Relaxed structures from a DFT study of the gas-phase ligand exchange Mo(CH2CHCH2)Cp(CO)2 + AlH3 → MoHCp(CO)2 + AlH2(CH2CHCH2)

They can include metastable forms and fragments. Learned potentials proposed many of the starting structures.

The products' complex (1 Al, 10 C, 13 H, 1 Mo and 2 O atoms, singlet), relaxed in ωB97X-D3(BJ):
27
pbc="F F F"
Mo -0.274 -0.578 0.61
C -0.397 1.404 -3.338
H -0.771 0.661 -4.049
H -1.07 2.229 -3.078
C 0.826 1.304 -2.805
H 1.445 0.445 -3.103
C 1.426 2.213 -1.78
H 0.914 3.193 -1.773
H 2.49 2.413 -1.996
C 0.168 -2.351 2.01
H 0.732 -3.225 1.686
C -1.247 -2.172 1.907
H -1.958 -2.894 1.507
C -1.567 -0.904 2.486
H -2.564 -0.477 2.59
C -0.356 -0.318 2.959
H -0.259 0.653 3.443
C 0.708 -1.205 2.666
H 1.761 -1.03 2.889
C 0.023 -1.639 -1.031
O 0.192 -2.274 -1.972
C -1.843 -0.107 -0.504
O -2.771 0.151 -1.127
Al 1.276 1.466 0.031
H 1.391 -0.28 0.046
H 2.11 2.123 1.22
H -0.386 1.198 0.506

The reactants' complex (1 Al, 10 C, 13 H, 1 Mo and 2 O atoms, singlet), relaxed in ωB97X-D3(BJ):
27
pbc="F F F"
Mo -0.158 -0.344 0.35
C -1.381 1.612 0.557
H -1.687 1.959 -0.433
H -2.155 1.641 1.33
C -0.03 1.772 0.951
H 0.228 1.833 2.012
C 0.992 1.622 -0.02
H 2.033 1.622 0.316
H 0.835 2.028 -1.023
C -0.1 -1.021 2.645
H -0.514 -0.412 3.449
C 1.238 -0.974 2.162
H 2.029 -0.322 2.533
C 1.368 -1.923 1.111
H 2.278 -2.142 0.554
C 0.099 -2.551 0.931
H -0.128 -3.347 0.225
C -0.805 -1.99 1.887
H -1.849 -2.271 2.022
C -1.885 -0.577 -0.575
O -2.885 -0.737 -1.112
C 0.448 -0.334 -1.426
O 0.827 -0.329 -2.553
Al 0.35 1.145 -3.87
H 0.129 0.306 -5.204
H 1.667 2.041 -3.724
H -0.945 1.695 -3.095

An intermediate (1 Al, 10 C, 13 H, 1 Mo and 2 O atoms, singlet), relaxed in ωB97X-D3(BJ):
27
pbc="F F F"
Mo -0.464 -0.402 0.201
C 0.913 1.433 0.393
H 0.935 1.683 1.462
H 0.46 2.243 -0.193
C 2.237 1.074 -0.099
H 2.89 0.539 0.603
C 2.702 1.224 -1.378
H 2.143 1.817 -2.11
H 3.72 0.921 -1.638
C -1.98 1.238 0.988
H -1.684 2.268 1.186
C -1.908 0.163 1.915
H -1.589 0.234 2.954
C -2.376 -1.015 1.254
H -2.498 -1.999 1.705
C -2.72 -0.652 -0.089
H -3.139 -1.313 -0.846
C -2.472 0.743 -0.247
H -2.635 1.326 -1.152
C 0.859 -1.156 1.467
O 1.591 -1.594 2.235
C -0.331 -2.232 -0.544
O -0.307 -3.312 -0.937
Al 1.62 -0.739 -1.574
H 1.456 -0.729 -3.159
H 2.635 -1.81 -0.974
H -0.057 0.047 -1.423
